Relaxed point defects in Cu2InBSe4 (I-4)

Each is one defect in a periodic cell, named by the atoms that it adds and removes. Nearby atoms may have rearranged, and its site needn't be the most stable one. Unless it was free, the lattice is the bulk crystal's, which may come from another functional.

One interstitial Fe atom (B6Cu12FeIn6Se24, charge -4, atomic moments summing to 2 μB), loosely relaxed in r2SCAN:
49
Lattice="2.7566 -8.2697 -5.4174 2.7566 8.2697 -5.4174 8.2697 -2.7566 5.4174" pbc="T T T"
Se 6.719 -1.19 -9.171
Cu 5.09 -2.575 -7.998
B 8.101 -0.251 -7.844
Se 3.923 4.359 -6.957
Se 7.094 1.216 -6.772
Se 9.254 -1.553 -6.655
Se 4.033 -1.049 -6.544
In 11.026 -0.058 -5.458
Cu 2.8 -2.813 -5.44
Cu 13.702 -2.695 -5.377
In 5.96 -5.622 -5.329
Cu 8.054 -3.829 -4.898
In 5.729 0.217 -4.781
Se 3.931 1.909 -4.003
Se 6.797 4.001 -4.03
Se 4.261 -3.99 -3.9
Se 6.932 -1.969 -3.938
Se 9.793 1.67 -3.915
Cu 8.502 -6.025 -3.768
Se 6.571 -7.565 -3.684
Se 12.44 -1.454 -3.72
Se 10.077 -3.797 -3.519
B 5.205 3.157 -2.991
Cu 8.58 -0.285 -2.913
B 5.498 -2.799 -2.689
Cu 2.733 0.15 -2.691
Cu 2.873 -5.436 -2.628
Cu 8.177 5.545 -2.624
B 11.215 -2.582 -2.42
Se 6.678 0.885 -2.229
Se 4.362 4.532 -1.873
Se 9.848 -6.943 -1.611
Se 6.641 -4.108 -1.564
Se 4.421 -1.334 -1.584
Se 9.825 4.063 -1.49
Se 9.955 -1.328 -1.385
Se 1.152 1.519 -1.417
Fe 5.564 2.59 -1.065
Cu 10.856 0.379 -0.052
Cu 5.554 -5.489 -0.002
In 8.223 -2.746 -0.047
In 2.744 -2.495 0.009
Cu 5.801 0.329 0.014
In 7.895 2.7 -0.023
Se 9.615 -4.306 1.518
Se 6.943 -1.135 1.561
Se 9.469 1.253 1.62
B 8.291 -5.389 2.716
B 8.291 -0.012 2.767

One interstitial Fe atom (B6Cu12FeIn6Se24, charge -3, atomic moments summing to 1.2 μB), loosely relaxed in r2SCAN:
49
Lattice="2.7566 -8.2697 -5.4174 2.7566 8.2697 -5.4174 8.2697 -2.7566 5.4174" pbc="T T T"
Se 6.744 -1.204 -9.2
Cu 5.083 -2.559 -8.073
B 8.121 -0.218 -7.918
Se 3.904 4.331 -6.962
Se 7.116 1.257 -6.854
Se 9.238 -1.507 -6.698
Se 4.015 -1.066 -6.607
Cu 13.709 -2.735 -5.427
In 5.913 -5.486 -5.206
In 5.75 0.204 -4.912
Cu 7.999 -3.792 -4.804
Se 9.787 1.669 -3.96
Se 3.976 1.817 -3.99
Se 6.771 3.987 -4.011
Se 4.222 -3.912 -3.866
Se 6.92 -1.892 -3.883
Se 6.617 -7.545 -3.773
Se 12.452 -1.46 -3.77
Cu 8.543 -6.029 -3.736
Se 10.091 -3.787 -3.617
B 5.201 3.102 -2.958
Cu 8.606 -0.215 -2.921
Cu 2.841 -5.42 -2.656
B 5.483 -2.745 -2.643
Cu 2.725 0.133 -2.646
Cu 8.153 5.529 -2.605
B 11.22 -2.579 -2.482
Se 6.749 0.997 -2.136
Se 4.249 4.419 -1.851
Se 9.876 -6.936 -1.615
Se 6.629 -4.079 -1.557
Se 4.418 -1.315 -1.534
Se 9.766 4.008 -1.471
Se 9.948 -1.357 -1.425
Se 1.209 1.545 -1.363
Fe 5.54 2.63 -0.993
In 8.28 -8.327 -0.074
Cu 10.911 0.282 -0.055
Cu 5.528 -5.47 -0.008
Cu 11.023 -5.515 -0.014
In 8.234 -2.747 -0.032
In 2.731 -2.549 -0.009
Cu 5.863 0.301 0.045
In 7.907 2.583 0.017
Se 9.59 -4.305 1.563
Se 6.971 -1.164 1.616
Se 9.511 1.194 1.597
B 8.249 -5.418 2.724
B 8.33 -0.025 2.793

One interstitial Fe atom (B6Cu12FeIn6Se24, charge -1, atomic moments summing to 1.2 μB), loosely relaxed in r2SCAN:
49
Lattice="2.7566 -8.2697 -5.4174 2.7566 8.2697 -5.4174 8.2697 -2.7566 5.4174" pbc="T T T"
Se 6.462 -1.158 -9.218
B 7.454 0.195 -8.17
Cu 5.368 -2.941 -8.042
Se 9.576 -1.513 -7.004
Se 3.869 -1.326 -6.889
Se 6.933 1.462 -6.794
Se 3.993 4.353 -6.806
In 5.603 -5.536 -5.52
Cu 8.388 -2.837 -5.466
Cu 13.586 -2.688 -5.486
In 10.984 -0.089 -5.48
Cu 2.807 -2.856 -5.37
Cu 2.868 2.786 -5.422
In 5.455 -0.054 -5.307
Se 7.259 -6.775 -4.025
Se 6.96 -1.667 -3.959
Se 6.859 3.748 -3.958
Se 4.311 -3.967 -3.904
Se 9.863 -3.841 -3.879
Se 9.816 1.582 -3.856
Se 12.382 -1.492 -3.804
Se 4.173 1.586 -3.82
Fe 6.146 -8.714 -3.628
B 5.653 -2.801 -2.781
Cu 8.308 5.371 -2.807
B 11.121 -2.695 -2.675
Cu 2.767 -0.061 -2.702
Cu 8.336 -0.027 -2.749
B 5.57 2.702 -2.727
Cu 8.573 -5.376 -2.609
Cu 2.696 -5.332 -2.634
Se 4.498 -1.518 -1.678
Se 6.774 -4.096 -1.563
Se 6.718 1.385 -1.587
Se 9.878 4.035 -1.589
Se 4.454 4.067 -1.618
Se 9.948 -7.034 -1.509
Se 9.965 -1.411 -1.52
Se 1.141 1.374 -1.534
Cu 5.479 -0.071 -0.063
Cu 5.707 -5.539 -0.007
In 8.374 -2.783 0.004
In 8.291 2.721 -0.016
In 2.936 -2.528 0.221
Se 6.993 -1.216 1.502
Se 9.563 1.05 1.521
Se 9.643 -4.426 1.551
B 8.277 -0.073 2.71
B 8.34 -5.523 2.763

One interstitial Fe atom (B6Cu12FeIn6Se24, charge +1, atomic moments summing to 2.9 μB), loosely relaxed in r2SCAN:
49
Lattice="2.7566 -8.2697 -5.4174 2.7566 8.2697 -5.4174 8.2697 -2.7566 5.4174" pbc="T T T"
Cu 5.496 -0.018 -10.788
Se 6.854 -1.235 -9.198
Cu 5.383 -2.884 -8.102
B 8.073 -0.25 -7.82
Se 3.914 -1.334 -6.922
Se 7.165 1.289 -6.907
Se 3.885 4.201 -6.941
Se 9.385 -1.443 -6.709
In 5.452 -5.456 -5.532
Cu 2.757 -2.772 -5.394
In 5.509 -0.016 -5.373
Cu 2.78 2.751 -5.41
Cu 8.198 -2.999 -5.296
In 11.094 0.019 -5.323
Se 7.068 -6.788 -4.071
Se 4.208 -3.903 -3.872
Se 6.854 -1.659 -3.877
Se 4.202 1.613 -3.874
Se 6.836 3.868 -3.918
Se 9.814 -3.905 -3.835
Se 12.4 -1.613 -3.806
Se 9.74 1.621 -3.848
Cu 2.776 -5.487 -2.691
B 5.532 -2.76 -2.709
B 11.081 -2.749 -2.656
Cu 8.324 -0.053 -2.745
Cu 2.727 0.023 -2.743
B 5.529 2.742 -2.726
Cu 8.376 -5.395 -2.647
Se 4.38 -1.433 -1.586
Se 6.728 1.442 -1.632
Se 4.388 4.067 -1.605
Se 9.877 -6.965 -1.523
Se 6.653 -4.071 -1.537
Se 9.913 -1.45 -1.519
Se 1.091 1.401 -1.541
Se 9.892 4.073 -1.522
Cu 5.534 0.061 -0.12
Cu 5.587 -5.528 0.019
In 2.757 -2.765 -0.027
In 8.275 -2.772 -0.008
In 8.275 2.73 -0.005
Se 9.583 -4.377 1.546
Se 6.901 -1.158 1.525
Se 9.523 1.053 1.528
Fe 3.974 -0.793 1.728
Cu 5.488 -2.792 2.649
B 8.285 -5.495 2.735
B 8.215 -0.027 2.743

One interstitial Fe atom (B6Cu12FeIn6Se24, charge +2, atomic moments summing to 3.8 μB), loosely relaxed in HSE06:
49
Lattice="2.7566 -8.2697 -5.4174 2.7566 8.2697 -5.4174 8.2697 -2.7566 5.4174" pbc="T T T"
Cu 5.54 0.006 -10.794
Se 7 -1.121 -9.246
Cu 5.496 -2.763 -8.101
B 8.173 0.1 -7.988
Se 3.889 -1.304 -6.953
Se 3.82 4.092 -7.011
Se 9.311 -1.219 -6.868
Se 7.053 1.36 -6.879
In 5.458 -5.459 -5.455
In 5.345 5.423 -5.537
Cu 2.764 -2.755 -5.397
In 5.465 -0.03 -5.364
Cu 8.264 2.801 -5.37
Cu 8.228 -2.793 -5.349
Se 9.741 -3.876 -3.857
Se 12.323 -1.64 -3.861
Se 9.714 1.616 -3.875
Se 6.762 3.952 -3.888
Se 6.772 -7.058 -3.809
Se 4.217 -3.879 -3.84
Se 6.795 -1.613 -3.83
Se 4.228 1.641 -3.83
Cu 2.754 -5.526 -2.74
Cu 8.318 -5.469 -2.681
B 5.529 -2.751 -2.675
B 11.037 -2.76 -2.68
Cu 2.737 0.025 -2.682
Cu 8.301 -0.028 -2.719
B 11.032 2.705 -2.713
B 5.501 2.785 -2.664
Se 6.71 1.52 -1.583
Se 9.88 -6.965 -1.516
Se 6.629 -4.071 -1.541
Se 4.343 -1.471 -1.487
Se 9.895 -1.481 -1.527
Se 1.098 1.46 -1.528
Se 9.989 3.959 -1.459
Se 4.379 4.068 -1.526
Cu 5.563 0.129 -0.098
In 8.309 -8.259 0.045
In 8.316 -2.848 -0.038
Cu 10.99 -0.058 0.058
In 8.268 2.762 0.06
Fe 4.375 -1.322 1.54
Se 6.994 -1.145 1.518
Se 9.575 -4.398 1.583
Se 9.539 1.11 1.569
Cu 5.842 -3.087 2.507
B 8.257 0.028 2.773

One interstitial Fe atom (B6Cu12FeIn6Se24, charge +1, atomic moments summing to 2.9 μB), relaxed in HSE06:
49
Lattice="2.7566 -8.2697 -5.4174 2.7566 8.2697 -5.4174 8.2697 -2.7566 5.4174" pbc="T T T"
Cu 5.518 -0.008 -10.799
Se 6.923 -1.238 -9.238
Cu 5.382 -2.868 -8.126
B 8.108 -0.282 -7.824
Se 3.862 4.181 -6.98
Se 3.917 -1.312 -6.925
Se 7.172 1.235 -6.928
Se 9.386 -1.455 -6.713
In 5.457 -5.438 -5.517
In 5.47 5.452 -5.479
Cu 2.749 -2.765 -5.393
In 5.512 -0.013 -5.373
Cu 2.754 2.73 -5.399
Cu 8.164 -2.998 -5.262
In 11.078 -0.001 -5.332
Se 7.071 -6.755 -4.073
Se 4.216 -3.888 -3.854
Se 4.227 1.621 -3.87
Se 9.751 1.63 -3.874
Se 6.802 3.892 -3.919
Se 9.829 -3.896 -3.83
Se 6.806 -1.648 -3.849
Se 12.372 -1.637 -3.819
Cu 8.336 -0.057 -2.756
Cu 2.794 -5.519 -2.723
B 5.513 -2.756 -2.683
B 11.078 -2.756 -2.655
Cu 2.735 0.02 -2.71
B 5.524 2.762 -2.728
Cu 8.295 5.425 -2.728
Cu 8.378 -5.371 -2.623
Se 6.749 1.496 -1.661
Se 4.38 4.065 -1.613
Se 9.865 -6.987 -1.512
Se 6.628 -4.05 -1.524
Se 4.366 -1.451 -1.525
Se 9.901 -1.489 -1.518
Se 1.09 1.445 -1.542
Se 9.912 4.034 -1.515
Cu 5.595 0.124 -0.154
Cu 5.543 -5.529 0.013
In 8.255 -2.78 0.002
In 8.27 2.742 0.004
Se 6.912 -1.14 1.538
Se 9.493 1.055 1.528
Se 9.559 -4.375 1.559
Fe 4.068 -0.772 1.716
B 8.275 -5.509 2.719
B 8.208 -0.017 2.747

One interstitial Fe atom (B6Cu12FeIn6Se24, atomic moments summing to 2 μB), relaxed in HSE06:
49
Lattice="2.7566 -8.2697 -5.4174 2.7566 8.2697 -5.4174 8.2697 -2.7566 5.4174" pbc="T T T"
Se 6.719 -1.175 -9.378
Cu 5.386 -2.843 -8.162
B 7.787 -0.023 -8.128
Se 3.903 -1.333 -6.914
Se 7.062 1.294 -6.872
Se 3.946 4.258 -6.908
Se 9.677 -1.64 -6.669
In 5.508 -5.412 -5.549
Cu 2.761 -2.796 -5.388
Cu 2.785 2.761 -5.432
Cu 8.209 -2.933 -5.292
In 5.462 -0.038 -5.345
Se 7.128 -6.764 -4.171
Se 6.838 3.858 -3.957
Se 4.24 -3.915 -3.863
Se 6.824 -1.648 -3.866
Se 4.212 1.637 -3.867
Se 9.84 1.581 -3.901
Se 9.833 -3.904 -3.81
Se 12.424 -1.617 -3.747
Fe 6.66 -8.857 -3.311
Cu 8.361 -0.034 -2.775
B 5.548 2.772 -2.753
B 5.531 -2.77 -2.707
B 11.094 -2.759 -2.657
Cu 2.747 0.011 -2.718
Cu 2.775 -5.445 -2.633
Cu 8.384 -5.422 -2.65
Se 6.751 1.491 -1.676
Se 4.418 4.118 -1.653
Se 4.41 -1.444 -1.581
Se 1.108 1.478 -1.57
Se 9.919 3.997 -1.588
Se 9.902 -6.993 -1.534
Se 6.661 -4.059 -1.543
Se 9.927 -1.483 -1.524
Cu 10.889 -10.946 -0.101
Cu 5.619 0.045 -0.143
Cu 5.622 -5.551 0.008
In 8.279 -2.775 -0.002
In 2.821 -2.667 0.05
In 8.263 2.776 -0.027
In 8.404 -8.351 0.051
Se 9.588 -4.378 1.541
Se 6.949 -1.143 1.508
Se 9.512 1.09 1.486
B 8.332 -5.536 2.713
Cu 5.588 -2.866 2.666
B 8.242 -0.002 2.692

One interstitial Fe atom (B6Cu12FeIn6Se24, charge -1, atomic moments summing to 1.4 μB), loosely relaxed in HSE06:
49
Lattice="2.7566 -8.2697 -5.4174 2.7566 8.2697 -5.4174 8.2697 -2.7566 5.4174" pbc="T T T"
Se 6.471 -1.158 -9.215
B 7.43 0.193 -8.156
Cu 5.361 -2.944 -8.041
Se 9.574 -1.495 -6.941
Se 3.869 -1.305 -6.885
Se 6.929 1.448 -6.777
Se 3.98 4.36 -6.83
In 5.61 -5.522 -5.521
Cu 13.601 -2.689 -5.505
In 11.032 -0.096 -5.459
Cu 2.796 -2.851 -5.362
Cu 8.381 -2.862 -5.437
Cu 2.859 2.78 -5.428
In 5.452 -0.052 -5.299
Se 7.263 -6.769 -4.074
Se 6.933 -1.673 -3.957
Se 6.824 3.773 -3.96
Se 4.34 -3.958 -3.899
Se 9.891 -3.861 -3.855
Se 9.843 1.578 -3.874
Se 12.382 -1.522 -3.792
Se 4.19 1.594 -3.808
Fe 6.143 -8.723 -3.614
B 5.654 -2.793 -2.781
Cu 8.34 -0.027 -2.764
Cu 8.286 5.374 -2.778
B 11.121 -2.706 -2.67
Cu 2.776 -0.072 -2.69
B 5.571 2.713 -2.734
Cu 8.56 -5.388 -2.601
Cu 2.705 -5.335 -2.64
Se 4.509 -1.534 -1.672
Se 6.767 -4.075 -1.571
Se 6.731 1.421 -1.612
Se 9.881 4.008 -1.599
Se 4.468 4.067 -1.628
Se 9.956 -7.055 -1.514
Se 9.95 -1.444 -1.528
Se 1.151 1.41 -1.541
Cu 5.541 -0.071 -0.088
Cu 5.7 -5.517 0.004
In 8.346 -2.777 0.006
In 8.291 2.728 -0.021
In 2.907 -2.54 0.169
Se 9.608 -4.416 1.549
Se 6.996 -1.213 1.527
Se 9.534 1.051 1.514
B 8.334 -5.528 2.748
B 8.278 -0.073 2.7

One interstitial Fe atom (B6Cu12FeIn6Se24, charge -2, atomic moments summing to 2.2 μB), relaxed in HSE06:
49
Lattice="2.7566 -8.2697 -5.4174 2.7566 8.2697 -5.4174 8.2697 -2.7566 5.4174" pbc="T T T"
Se 6.907 -1.154 -9.261
Cu 5.119 -2.501 -8.301
B 8.262 -0.231 -7.961
Se 7.199 1.209 -6.894
Se 3.896 4.25 -6.913
Se 3.876 -1.2 -6.771
Se 9.299 -1.521 -6.719
In 11.069 -0.092 -5.442
In 5.596 0.03 -5.308
In 5.868 -5.35 -5.154
Cu 7.956 -3.307 -5.241
Se 4.201 1.685 -3.96
Se 6.896 3.927 -4.016
Se 6.809 -1.723 -3.894
Se 9.811 1.63 -3.916
Se 4.19 -3.857 -3.813
Se 9.993 -3.698 -3.77
Se 6.721 -7.397 -3.705
Se 12.439 -1.522 -3.748
Cu 8.05 -5.198 -3.55
B 5.355 3.073 -3.008
Cu 8.513 -0.179 -2.928
B 5.461 -2.715 -2.652
Cu 2.854 -5.469 -2.625
Cu 2.743 0.115 -2.612
B 11.027 2.781 -2.647
Cu 8.224 5.452 -2.553
B 11.15 -2.602 -2.528
Se 4.216 4.341 -2.059
Se 9.854 -6.991 -1.563
Se 6.684 -4.026 -1.625
Se 6.855 0.905 -1.58
Se 4.384 -1.396 -1.499
Se 9.919 -1.394 -1.439
Se 1.275 1.597 -1.351
Se 9.851 3.957 -1.424
Fe 5.455 2.63 -0.975
Cu 5.635 -5.511 -0.073
Cu 11.022 -10.968 -0.021
Cu 10.927 -5.567 0.034
In 8.249 -2.751 0.026
In 2.756 -2.689 0.01
In 7.975 2.676 0.004
Cu 10.961 0.125 0.062
Cu 5.59 -0.048 0.213
Se 9.568 -4.339 1.618
Se 9.449 1.164 1.566
Se 7.029 -1.241 1.743
B 8.331 -0.013 2.849

One interstitial Fe atom (B6Cu12FeIn6Se24, charge -4, atomic moments summing to 2.1 μB), relaxed in HSE06:
49
Lattice="2.7566 -8.2697 -5.4174 2.7566 8.2697 -5.4174 8.2697 -2.7566 5.4174" pbc="T T T"
Se 6.756 -1.194 -9.159
Cu 5.078 -2.571 -7.992
B 8.117 -0.265 -7.829
Se 3.929 4.384 -6.965
Se 7.111 1.189 -6.766
Se 9.248 -1.538 -6.623
Se 4.025 -1.025 -6.537
Cu 2.8 -2.816 -5.432
Cu 13.708 -2.69 -5.373
In 11.029 -0.058 -5.448
In 5.939 -5.613 -5.327
Cu 8.057 -3.794 -4.912
In 5.724 0.224 -4.789
Se 3.94 1.921 -4.018
Se 6.781 3.997 -4.049
Se 4.275 -3.983 -3.866
Se 6.891 -1.964 -3.94
Se 9.824 1.665 -3.906
Se 6.557 -7.567 -3.676
Cu 8.494 -6.024 -3.746
Se 12.41 -1.459 -3.707
Se 10.104 -3.809 -3.529
B 5.19 3.179 -3.035
Cu 8.582 -0.298 -2.911
B 5.494 -2.791 -2.675
Cu 2.737 0.159 -2.684
Cu 2.877 -5.457 -2.612
Cu 8.163 5.537 -2.61
B 11.207 -2.592 -2.409
Se 6.653 0.879 -2.28
Se 4.398 4.559 -1.904
Se 9.846 -6.969 -1.607
Se 6.648 -4.085 -1.57
Se 4.432 -1.343 -1.571
Se 9.841 4.043 -1.501
Se 9.95 -1.359 -1.378
Se 1.145 1.543 -1.418
Fe 5.558 2.592 -1.089
Cu 10.841 0.392 -0.07
Cu 5.566 -5.497 -0.003
In 8.214 -2.745 -0.035
In 2.748 -2.493 0.008
Cu 5.815 0.293 -0.004
In 7.916 2.702 -0.041
Se 9.59 -4.301 1.518
Se 6.965 -1.139 1.573
Se 9.446 1.241 1.626
B 8.296 -5.393 2.708
B 8.285 -0.016 2.767

One interstitial Fe atom (B6Cu12FeIn6Se24, charge -3, atomic moments summing to 1.4 μB), loosely relaxed in HSE06:
49
Lattice="2.7566 -8.2697 -5.4174 2.7566 8.2697 -5.4174 8.2697 -2.7566 5.4174" pbc="T T T"
Se 6.781 -1.2 -9.189
Cu 5.069 -2.546 -8.083
B 8.135 -0.222 -7.908
Se 3.902 4.352 -6.967
Se 7.131 1.235 -6.841
Se 9.233 -1.489 -6.68
Se 3.998 -1.046 -6.611
Cu 13.708 -2.731 -5.425
In 5.878 -5.469 -5.21
In 5.732 0.191 -4.939
Cu 8.007 -3.745 -4.81
Se 9.819 1.665 -3.952
Se 4.006 1.821 -4.006
Se 6.747 3.985 -4.019
Se 6.88 -1.87 -3.877
Se 6.6 -7.527 -3.767
Se 4.236 -3.898 -3.834
Se 12.422 -1.465 -3.756
Cu 8.541 -6.021 -3.71
Se 10.121 -3.815 -3.632
B 5.189 3.116 -2.984
Cu 8.611 -0.216 -2.921
Cu 2.741 0.141 -2.651
Cu 2.844 -5.433 -2.637
B 5.478 -2.733 -2.631
Cu 8.147 5.519 -2.599
B 11.205 -2.59 -2.482
Se 6.735 1 -2.157
Se 4.262 4.433 -1.868
Se 9.873 -6.967 -1.612
Se 6.638 -4.052 -1.567
Se 4.424 -1.329 -1.517
Se 9.779 3.984 -1.485
Se 9.938 -1.39 -1.426
Se 1.21 1.564 -1.368
Fe 5.535 2.635 -1.003
In 8.282 -8.331 -0.061
Cu 10.901 0.274 -0.067
Cu 5.539 -5.47 -0.006
Cu 11.019 -5.519 -0.007
In 8.223 -2.745 -0.021
In 2.727 -2.548 -0.007
Cu 5.879 0.257 0.035
In 7.939 2.558 -0.014
Se 9.566 -4.295 1.564
Se 7 -1.166 1.634
Se 9.497 1.176 1.605
B 8.257 -5.421 2.714
B 8.329 -0.028 2.796

One interstitial Fe atom (B6Cu12FeIn6Se24, charge +4, atomic moments summing to 3.8 μB), loosely relaxed in HSE06:
49
Lattice="2.7566 -8.2697 -5.4174 2.7566 8.2697 -5.4174 8.2697 -2.7566 5.4174" pbc="T T T"
Se 6.972 -1.084 -9.351
Cu 5.601 -2.605 -8.088
Se 3.852 -1.282 -6.957
Se 9.379 -1.262 -6.997
Se 7.138 1.299 -7.019
Se 3.842 4.208 -6.962
In 5.5 0.039 -5.46
In 5.5 -5.474 -5.424
Cu 8.248 -2.694 -5.446
In 10.984 0.005 -5.434
Cu 8.223 2.744 -5.443
Se 6.819 -7.108 -3.91
Se 4.204 -3.862 -3.859
Se 6.783 -1.587 -3.9
Se 4.162 1.625 -3.885
Se 9.703 1.644 -3.898
Se 6.747 3.887 -3.928
Se 9.655 -3.813 -3.836
Se 12.297 -1.588 -3.832
B 5.52 -8.245 -2.781
B 11.059 -2.778 -2.758
Cu 8.246 0.024 -2.778
B 5.392 2.853 -2.821
Cu 2.772 -5.484 -2.69
Cu 8.237 -5.509 -2.709
B 5.494 -2.696 -2.718
Cu 2.736 0.033 -2.674
B 11.007 2.741 -2.719
Cu 8.128 5.446 -2.681
Se 6.583 -4.069 -1.594
Se 4.351 4.084 -1.559
Se 9.927 4.141 -1.606
Se 9.85 -6.948 -1.539
Se 9.798 -1.468 -1.479
Se 4.389 -1.42 -1.541
Se 1.121 1.512 -1.54
Se 6.669 1.521 -1.531
Fe 8.235 0.032 -0.178
In 2.731 -2.718 -0.061
In 8.235 3.054 -0.067
Cu 11.01 -10.947 0.01
Cu 11.013 -5.527 0.001
In 8.236 -3.001 0.014
Cu 5.549 0.03 0.02
Cu 10.95 0.028 0.038
Se 9.491 1.25 1.548
Se 9.603 -4.413 1.607
Se 6.984 -1.161 1.559
B 8.25 0.045 2.772
